Relaxed structures: amorphous La55Hf28Ti17 oxide

A learned potential made each cell by melting and quenching, and DFT then relaxed it at 0 K.

A cell of the glass, with its volume free (Hf10La20O62Ti6), relaxed in r2SCAN+rVV10:
98
Lattice="11.3074 0 0 0 11.3074 0 0 0 11.3074" pbc="T T T"
O 2.432 3.834 0.105
O 1.419 8.39 0.273
O 3.434 0.278 0.595
O 7.205 2.174 0.582
O 4.026 6.693 0.553
La 7.92 8.558 0.609
Hf 11.089 9.547 0.563
La 3.582 9.156 1.007
O 0.038 5.622 1.073
La 9.543 1.763 1.195
O 4.947 4.468 1.177
O 9.382 10.498 1.272
O 5.831 9.301 1.435
O 8.968 4.069 1.463
O 7.766 6.483 1.456
La 4.924 1.973 1.566
O 10.053 7.935 2.036
O 0.482 1.971 2.122
Hf 9.444 5.756 2.33
Ti 4.148 5.897 2.412
O 6.691 0.409 2.538
La 1.078 7.208 2.592
O 0.471 9.943 2.569
O 2.501 5.212 2.7
O 3.482 7.61 2.91
O 3.004 2.606 3.036
Hf 1.201 3.632 2.98
Ti 6.055 10.022 3.073
O 7.807 9.232 3.25
Hf 9.715 9.952 3.26
O 4.23 10.806 3.328
La 2.001 0.473 3.486
O 11.155 5.185 3.52
O 9.112 0.518 3.681
O 5.761 2.475 3.761
O 4.92 5.528 4.002
Ti 7.144 1.362 4.08
O 8.458 5.753 4.135
O 8.215 2.807 4.59
O 5.498 9.027 4.622
O 0.909 2.977 4.84
O 1.062 7.535 4.932
La 4.192 3.508 5.081
O 10.015 9.061 5.053
O 0.533 11.249 5.227
O 6.486 0.119 5.309
La 3.793 7.264 5.406
La 7.668 7.972 5.376
O 3.435 1.101 5.527
La 10.139 1.624 5.511
Hf 4.399 10.641 5.51
Hf 8 4.538 5.686
O 2.722 9.552 5.709
La 11.285 5.512 5.81
Hf 0.618 9.317 5.801
O 2.402 5.188 6.018
O 9.683 3.781 6.483
O 5.89 7.045 6.489
O 6.271 4.011 6.584
O 8.788 6.212 6.709
O 8.661 0.765 7.168
La 1.877 1.977 7.19
O 5.097 10.061 7.346
Hf 6.985 11.075 7.385
O 7.893 9.224 7.533
O 5.717 1.423 7.741
O 3.638 3.666 7.688
O 0.192 9.292 7.728
O 0.772 6.501 7.811
O 3.42 6.938 7.841
O 11.098 1.406 7.866
Ti 2.333 5.308 7.877
Hf 5.499 3.315 8.358
O 1.063 3.962 8.474
La 5.604 7.664 8.604
La 9.439 7.24 8.671
La 9.854 3.189 8.792
La 10.007 10.886 8.839
O 2.464 0.74 8.948
La 1.883 8.191 9.156
O 7.433 3.33 9.283
O 6.961 11.141 9.519
La 4.467 11.266 9.464
O 5.11 5.012 9.693
O 10.138 5.356 9.77
O 2.279 5.885 9.942
O 7.449 7.061 9.995
O 3.968 9 9.96
O 9.047 1.365 10.18
Ti 7.195 1.648 10.175
O 5.226 2.137 10.221
O 9.921 8.835 10.377
Hf 0.584 4.838 10.673
O 0.194 11.113 10.792
O 11.107 3.005 10.875
La 1.674 1.592 10.969
Ti 3.772 5.116 10.971
La 7.143 4.869 11.304

A cell of the glass, with its volume free (Hf10La20O62Ti6), relaxed in r2SCAN+rVV10:
98
Lattice="11.2389 0 0 0 11.2389 0 0 0 11.2389" pbc="T T T"
O 3.517 0.886 0.259
O 9.565 1.789 0.293
O 6.882 2.19 0.296
O 5.641 10.467 0.286
Hf 8.578 6.134 0.391
O 7.055 7.473 0.488
O 9.686 4.392 0.566
La 2.79 5.237 1.148
O 7.183 4.798 1.238
Ti 2.86 10.582 1.45
La 10.88 8.641 1.493
Hf 8.398 2.964 1.586
La 0.234 1.606 1.766
La 5.424 1.442 1.958
O 1.126 6.832 1.972
O 1.117 10.546 2.017
La 5.858 8.586 2.067
O 1.382 3.556 2.207
O 9.467 6.753 2.233
O 7.883 0.892 2.251
O 4.441 3.73 2.315
O 3.612 9.189 2.271
O 4.492 6.491 2.425
O 8.455 9.246 2.533
O 3.374 0.518 2.88
Hf 5.887 5.076 2.881
O 9.863 2.932 2.989
La 11.018 5.037 3.14
O 7.07 3.283 3.259
O 6.053 10.52 3.544
O 6.852 6.818 3.592
La 2.464 7.574 3.729
Hf 8.172 10.867 3.8
O 10.158 0.04 3.861
Hf 8.586 7.61 3.891
O 0.128 8.806 3.888
O 1.06 1.445 4.099
La 2.867 2.942 4.144
O 2.201 5.308 4.179
Hf 0.947 10.668 4.303
O 5.143 1.72 4.37
Hf 4.369 11.011 4.654
O 2.743 9.747 4.769
O 5.658 4.73 5.029
Hf 6.573 2.842 5.196
O 9.622 6.524 5.212
O 8.368 9.206 5.203
La 10.292 2.008 5.312
O 0.006 4.013 5.285
O 7.871 0.905 5.555
O 3.252 0.927 5.907
O 1.555 7.539 6.035
O 8.275 3.421 6.183
O 5.018 9.889 6.19
La 1.44 5.272 6.349
La 10.647 8.509 6.292
O 0.613 10.631 6.283
O 3.279 3.71 6.639
Ti 5.414 5.945 6.579
O 6.743 7.142 6.959
O 5.897 2.197 7.091
O 3.877 6.714 7.178
La 3.018 9.071 7.19
La 7.047 9.767 7.215
Hf 3.827 1.954 7.485
La 8.616 5.469 7.452
Hf 8.035 1.856 7.684
O 10.06 1.599 7.861
O 9.575 9.942 7.938
O 5.754 4.962 7.988
O 9.781 7.316 8.178
O 1.824 2.212 8.403
O 0.164 5.24 8.532
O 0.791 8.578 8.648
La 0.35 11.174 8.635
O 3.39 0.265 8.814
O 7.292 0.44 8.821
O 8.357 3.367 8.924
La 3.136 4.912 8.97
O 4.82 9.214 8.957
O 4.213 2.813 9.408
Ti 0.334 6.929 9.42
Ti 9.425 8.798 9.362
O 7.665 8.968 9.469
La 5.949 7.278 9.688
O 7.841 5.826 9.764
La 10.671 3.209 9.854
La 6.282 3.81 10.102
Ti 2.528 1.952 10.166
Ti 4.255 10.498 10.184
O 1.828 6.485 10.261
O 0.855 1.205 10.611
O 4.59 5.507 10.589
O 1.99 3.627 10.693
O 10.21 7.278 10.734
O 10.058 9.993 10.664
O 2.894 9.673 10.972
La 7.964 11.231 11.057

A cell of the glass, with its volume free (Hf10La20O62Ti6), relaxed in r2SCAN+rVV10:
98
Lattice="11.3517 0 0 0 11.3517 0 0 0 11.3517" pbc="T T T"
O 10.082 0.671 0.275
La 2.281 2.852 0.307
O 4.486 3.696 0.439
O 2.758 5.928 0.622
O 10.204 8.736 0.605
O 8.377 3.68 0.732
La 5.676 9.689 0.74
Hf 3.025 8.019 1.008
La 7.781 6.155 1.081
La 0.667 10.361 1.056
O 7.39 11.263 1.289
Ti 4.406 5.379 1.383
O 3.277 9.98 1.468
La 6.423 2.548 1.551
La 0.511 6.062 1.62
La 10.125 2.347 1.932
O 0.75 3.762 1.869
O 4.658 7.345 2.076
O 2.932 1.883 2.448
O 6.007 4.866 2.43
O 1.688 7.849 2.57
O 9.714 5.76 2.711
O 0.226 0.528 2.785
O 7.356 7.633 2.763
O 3.5 4.792 2.936
O 8.245 1.851 3.097
O 5.842 10.027 3.131
Hf 7.481 0.027 3.371
O 5.675 1.317 3.414
La 3.7 11.307 3.503
O 9.272 10.385 3.712
Hf 5.661 8.11 3.843
La 1.938 3.19 3.978
Ti 5.005 4.913 4.196
O 0.706 5.676 4.213
Ti 10.364 5.044 4.28
La 9.073 8.087 4.28
O 10.705 3.237 4.472
Hf 11.086 11.091 4.521
O 4.695 6.54 4.825
O 4.012 9.083 4.767
La 2.208 7.552 4.854
O 0.494 9.339 4.905
O 6.547 4.36 5.037
O 1.267 0.895 5.375
O 3.936 3.839 5.351
O 6.945 8.465 5.351
O 7.224 0.118 5.458
O 9.368 5.877 5.489
La 5.866 2.204 5.73
O 4.056 0.62 5.844
O 10.032 0.269 6.217
O 9.673 8.55 6.495
La 5.437 9.976 6.611
La 10.885 2.49 6.741
O 8.196 2.55 6.934
O 1.907 3.05 7.002
La 7.716 4.982 6.977
O 2.333 6.104 7.096
Hf 8.263 0.555 7.191
Hf 2.508 0.757 7.153
Hf 3.406 4.408 7.379
O 2.434 10.047 7.413
La 0.067 9.75 7.613
O 6.237 0.799 7.73
O 5.248 3.588 7.816
Ti 8.446 8.447 7.773
O 7.281 7.096 7.939
O 10.008 4.367 8.022
O 0.66 0.78 8.081
O 7.787 10.102 8.083
O 5.116 8.628 8.333
O 4.585 5.984 8.706
O 0.567 7.645 8.688
O 3.658 1.103 8.805
La 2.951 7.963 8.791
La 0.546 5.178 8.934
O 9.306 0.995 8.983
Ti 5.408 1.078 9.298
O 9.458 8.408 9.263
O 2.987 4.079 9.402
O 7.146 4.971 9.429
Hf 5.976 7.237 9.571
La 8.686 3.258 9.821
Hf 5.165 4.293 9.84
O 11.163 10.214 9.941
Hf 11.283 0.988 9.965
O 6.225 2.48 10.247
O 11.293 3.01 10.189
O 5.94 11.05 10.256
Ti 10.978 8.031 10.401
O 4.302 8.149 10.729
La 8.642 10.367 10.665
O 10.798 6.213 10.784
O 7.17 8.175 10.96
O 1.424 8.273 11.116
O 1.51 0.774 11.154
O 5.625 5.856 11.224

A cell of the glass, with its volume free (Hf10La20O64Ti7), relaxed in r2SCAN+rVV10:
101
Lattice="11.3426 0 0 0 11.3426 0 0 0 11.3426" pbc="T T T"
O 4.792 9.194 0.017
O 1.76 10.766 0.204
O 9.252 2.434 0.522
O 9.921 4.96 0.545
O 6.275 6.896 0.633
O 10.257 10.942 0.652
Hf 8.087 6.031 0.794
O 3.318 2.632 0.933
La 7.725 0.677 1.028
O 0.556 1.932 1.176
Ti 1.097 9.018 1.195
O 2.633 8.202 1.266
La 5.115 3.861 1.458
O 11.306 7.553 1.636
O 7.115 9.625 1.594
Ti 9.401 3.616 1.945
O 7.655 4.313 2.048
O 4.24 6.134 2.115
O 3.988 11.052 2.138
O 6.002 1.543 2.279
La 9.321 8.92 2.34
La 4.797 8.927 2.427
O 8.691 6.712 2.602
O 0.629 9.878 2.828
O 9.049 2.298 3.211
O 10.73 4.108 3.199
O 8.746 11.003 3.247
La 10.807 0.534 3.271
Ti 4.418 0.943 3.418
O 4.215 2.817 3.589
La 0.1 6.285 3.629
O 2.165 5.272 3.768
Ti 3.772 6.111 3.834
La 6.767 2.844 4.13
O 3.533 7.948 4.253
O 5.249 5.243 4.526
O 6.093 8.447 4.481
O 2.904 0.696 4.556
La 2.071 3.058 4.575
O 5.627 0.423 4.68
La 7.551 6.545 4.732
O 9.028 8.443 4.693
O 0.12 1.862 5.116
Hf 9.907 3.197 5.058
O 8.271 4.38 5.132
La 1.707 10.093 5.236
La 7.615 10.593 5.335
O 10.796 10.353 5.547
O 8.491 1.685 5.638
O 11.243 4.692 5.647
O 0.586 7.665 5.588
Hf 4.759 8.084 6.019
O 5.932 2.722 6.225
O 3.363 6.343 6.357
Hf 10.186 8.636 6.373
O 2.803 2.936 6.734
O 5.579 9.772 6.731
O 9.379 6.596 6.75
O 6.075 6.76 6.769
La 4.341 0.956 6.899
O 2.954 8.89 6.882
La 4.734 4.544 7.026
O 2.024 0.103 7.334
Hf 7.656 2.451 7.34
O 9.784 3.329 7.293
Ti 10.454 5.169 7.294
Hf 1.789 7.185 7.25
O 6.987 0.525 7.524
O 8.62 9.333 7.574
La 0.844 1.968 7.948
O 0.725 5.626 8.029
O 0.161 8.648 8.008
O 6.896 4.331 8.074
La 7.636 6.495 8.548
Hf 6.336 10.244 8.534
O 5.033 2.544 8.669
O 4.551 10.953 9.044
O 9.732 5.399 9.11
La 2.106 9.873 9.093
O 2.446 7.437 9.203
O 6.281 8.29 9.211
O 8.069 2.366 9.339
O 11.28 0.177 9.468
La 9.81 9.719 9.658
Ti 6.127 3.413 9.794
O 0.017 3.252 9.966
O 2.136 1.676 10.06
Hf 9.366 3.635 10.181
O 7.497 10.494 10.294
O 4.925 4.701 10.422
La 0.198 6.424 10.461
O 7.607 4.747 10.594
O 0.374 8.763 10.732
La 3.843 6.769 11.017
O 8.677 7.728 11.014
La 4.08 0.649 11.221
O 6.031 2.204 11.185
Hf 6.717 8.736 11.177
Ti 0.344 0.512 11.266
Hf 1.649 3.171 11.317
O 1.93 5.167 11.293

A cell of the glass, with its volume free (Hf11La20O64Ti6), relaxed in r2SCAN+rVV10:
101
Lattice="11.5185 0 0 0 11.5185 0 0 0 11.5185" pbc="T T T"
O 0.232 1.732 0.041
Hf 0.575 7.712 0.135
O 5.245 6.579 0.226
O 7.619 1.895 0.335
O 3.217 10.465 0.277
O 2.403 4.516 0.615
La 6.37 4.675 0.746
O 8.829 10.918 0.732
O 4.697 2.688 0.764
O 5.598 11.057 0.975
O 10.285 7.942 1.344
La 10 1.527 1.444
La 8.123 8.814 1.457
Ti 3.31 3.483 1.707
La 9.744 5.602 1.694
La 3.596 6.942 1.735
O 1.372 7.388 1.905
Ti 3.91 10.481 2.035
La 6.269 1.243 2.325
O 4.931 8.925 2.416
O 4.461 4.779 2.52
O 2.114 2.544 2.693
O 10.286 3.523 2.831
O 6.982 3.824 2.867
O 7.546 6.581 2.863
O 2.344 9.95 2.886
O 4.025 0.516 2.962
O 11.2 11.193 3.19
O 8.603 0.971 3.445
La 0.148 8.663 3.378
O 9.125 9.167 3.741
Hf 6.082 5.375 3.913
O 10.211 6.587 3.906
O 4.787 6.97 3.971
La 1.881 0.38 4.108
O 6.196 10.615 4.069
La 0.734 3.62 4.31
Ti 5.482 8.799 4.277
Hf 9.608 10.967 4.384
La 8.644 3.121 4.609
Ti 8.566 7.014 4.618
O 6.215 1.996 4.888
O 1.64 5.612 4.888
O 6.97 8.125 5.132
O 7.667 5.349 5.216
O 2.7 2.633 5.515
O 1.147 8.283 5.547
O 4.233 9.103 5.524
O 0.097 1.602 5.571
O 5.071 4.737 5.573
Hf 6.358 0.112 5.716
O 10.468 4.324 5.833
La 3.221 6.851 5.827
Hf 4.607 2.756 5.897
O 10.728 10.268 5.995
O 8.29 11.244 6.026
O 9.196 7.212 6.312
La 11.447 6.419 6.423
O 2.227 10.941 6.357
O 4.516 0.723 6.49
O 8.643 2.459 6.842
La 8.05 9.021 7.229
Hf 0.746 9.519 7.17
O 5.987 10.221 7.175
Hf 3.939 10.338 7.331
La 1.711 1.568 7.427
La 9.902 0.481 7.7
Hf 10.029 3.686 7.653
O 4.989 3.175 7.767
La 6.498 4.995 7.792
O 2.386 6.18 7.939
O 2.693 8.762 7.892
O 11.129 8.166 8.113
O 0.512 11.164 8.406
O 11.263 2.417 8.477
O 11.13 5.189 8.485
O 7.434 7.183 8.629
O 8.591 4.448 8.863
O 4.914 6.315 8.963
O 8.754 10.391 9.01
Ti 3.217 7.253 9.105
O 3.617 11.296 9.146
La 9.641 6.631 9.509
O 2.352 2.385 9.587
O 8.886 1.465 9.665
O 4.628 8.708 9.656
O 6.085 0.384 9.9
La 4.617 2.228 9.855
O 6.493 3.772 10.125
Hf 6.23 7.494 10.226
Ti 8.224 2.994 10.407
La 0.704 3.772 10.466
Hf 7.912 11.347 10.537
Hf 4.895 10.435 10.627
La 1.335 11.413 10.626
O 2.356 7.239 10.721
O 6.825 9.392 10.838
O 0.288 9.52 11.061
O 11.139 5.983 11.224
O 7.911 6.73 11.366
O 9.38 3.822 11.506

A cell of the glass, with its volume free (Hf10La20O62Ti6), relaxed in r2SCAN+rVV10:
98
Lattice="11.2889 0 0 0 11.2889 0 0 0 11.2889" pbc="T T T"
O 8.632 4.265 0.042
O 3.084 5.742 0.315
O 7.088 8.223 0.362
La 4.696 7.567 0.594
La 3.853 3.599 0.781
O 0.667 6.813 0.833
O 6.119 5.638 1.009
Hf 7.775 2.695 1.138
Hf 10.641 8.463 1.145
La 2.561 10.219 1.153
Hf 7.245 10.195 1.183
O 9.449 10.28 1.236
La 10.631 4.615 1.359
O 5.25 10.273 1.542
O 3.351 1.371 1.569
O 0.402 0.683 1.701
O 1.576 3.645 1.92
O 9.591 6.934 2.011
Hf 7.59 7.079 1.952
O 7.4 0.79 2.089
O 5.964 3.186 2.35
O 3.409 8.158 2.441
O 9.308 2.961 2.456
O 0.687 9.03 2.585
Hf 1.677 1.859 2.739
La 1.876 6.517 2.837
O 7.746 8.94 2.783
La 5.214 0.847 3.034
Ti 5.904 4.987 3.032
O 7.879 5.215 2.973
O 3.982 5.083 3.161
O 5.996 6.982 3.243
La 9.622 0.804 3.323
O 2.488 11.079 3.726
O 11.131 5.18 3.774
O 3.21 2.588 4.142
Ti 9.346 5.374 4.14
O 0.361 1.802 4.265
Hf 0.99 9.852 4.491
La 4.488 8.12 4.705
O 10.259 10.103 4.702
O 5.848 4.528 4.816
Ti 3.963 4.101 4.945
O 1.864 8.122 4.983
O 5.784 9.926 4.962
O 9.174 6.899 5.053
La 8.013 8.881 5.058
O 5.566 1.143 5.324
O 8.491 1.112 5.343
O 9.12 4.258 5.523
O 2.696 5.081 5.819
La 3.104 0.965 5.858
La 0.261 3.506 5.9
La 7.153 2.914 6.232
O 6.359 7.352 6.241
O 1.138 11.002 6.209
O 4.517 3.181 6.487
Ti 6.086 11.128 6.562
La 9.879 11.255 6.836
La 1.567 6.931 7.141
O 7.585 10.096 7.065
O 11.146 5.27 7.305
La 9.066 6.132 7.303
O 3.837 7.834 7.28
O 2.107 2.569 7.358
O 4.487 10.822 7.471
O 10.67 2.023 7.553
O 9.93 8.515 7.727
O 6.656 1.214 7.771
Ti 5.544 7.083 7.818
Hf 3.478 3.97 8.073
O 5.11 5.32 8.199
O 8.159 4.056 8.276
O 1.631 9.45 8.339
La 1.481 0.76 8.749
O 2.446 5.466 8.843
O 7.297 6.778 8.758
Hf 3.57 9.336 8.915
O 5.421 8.461 9.201
Hf 11.146 8.949 9.296
La 7.828 9.002 9.337
O 10.354 10.907 9.271
O 0.69 7.153 9.36
La 10.05 3.166 9.456
La 5.465 0.976 9.739
O 3.898 2.95 9.677
O 3.372 11.106 9.939
La 6.744 4.823 9.973
O 0.452 1.689 10.418
O 0.389 4.592 10.548
Ti 1.533 5.973 10.471
O 9.743 8.237 10.597
O 7.083 10.798 10.573
O 3.069 8.544 10.671
O 6.238 2.736 11.043
O 9.071 1.626 11.215
O 0.522 9.806 11.176
Hf 10.56 0.284 11.277
